Relaxed structures from a DFT study of cleavage through a sheet of Sb on Fe sites in the (110) plane of Fe (Im-3m); 4.55 Sb per nm² or 1 per 4 primitive cells of the plane, neutral cell, cut between atomic planes 1.97 Å apart

They can include metastable forms, forms that only their symmetry keeps from distorting, and reference structures, such as a clean host or a free molecule. Many lattices were held, and may come from another functional. Learned potentials proposed many of the starting structures, and made any amorphous part.

A slab (27 Fe and 1 Sb atoms, net moment 58.9 μB), relaxed in PBEsol with the first 4 atoms held:
28
Lattice="4.829 0 0 -1.6097 4.5528 0 0 0 24.3" pbc="T T F"
Fe 2.413 0 12.164
Fe 4.828 0 12.164
Fe 1.608 2.276 12.164
Fe 4.023 2.276 12.164
Fe 0.803 1.138 6.272
Fe 3.218 1.138 6.274
Fe -0.001 3.414 6.274
Fe 2.413 3.414 6.269
Fe 4.828 0 8.235
Fe 1.608 2.276 8.235
Fe 4.022 2.276 8.227
Fe 0.804 4.552 8.227
Fe 0.803 1.138 10.204
Fe 3.218 1.138 10.204
Fe -0.001 3.414 10.204
Fe 2.413 3.414 10.203
Fe 0.803 1.138 14.148
Fe 3.218 1.138 14.122
Fe -0.001 3.414 14.122
Fe 2.413 3.414 14.132
Fe 2.411 0.001 16.084
Fe -0.804 2.275 16.084
Fe 1.621 2.294 16.134
Fe 3.205 4.535 16.134
Fe 3.218 1.138 17.987
Fe -0.001 3.414 17.987
Fe 0.803 1.138 18.063
Sb 2.413 3.414 18.788

A periodic cell of the crystal with a sheet of the guest (Fe27Sb, net moment 55.9 μB), relaxed in PBEsol with its height free:
{"group": "C2/m", "cell": {"a": 5.576, "b": 7.886, "c": 14.089, "beta": 95.68}, "sites": [["Fe", "2b", 0, 0.5, 0], ["Fe", "4e", 0.25, 0.25, 0], ["Fe", "4i", 0.0723, 0, 0.289], ["Fe", "4i", 0.0723, 0.5, 0.2891], ["Fe", "4i", 0.142, 0, 0.5698], ["Fe", "4i", 0.143, 0.5, 0.5699], ["Fe", "4i", 0.2054, 0.5, 0.8493], ["Fe", "4i", 0.2192, 0, 0.8493], ["Fe", "8j", 0.0367, 0.2495, 0.1464], ["Fe", "8j", 0.1074, 0.2504, 0.4293], ["Fe", "8j", 0.1778, 0.25, 0.7111], ["Sb", "2a", 0, 0, 0]]}
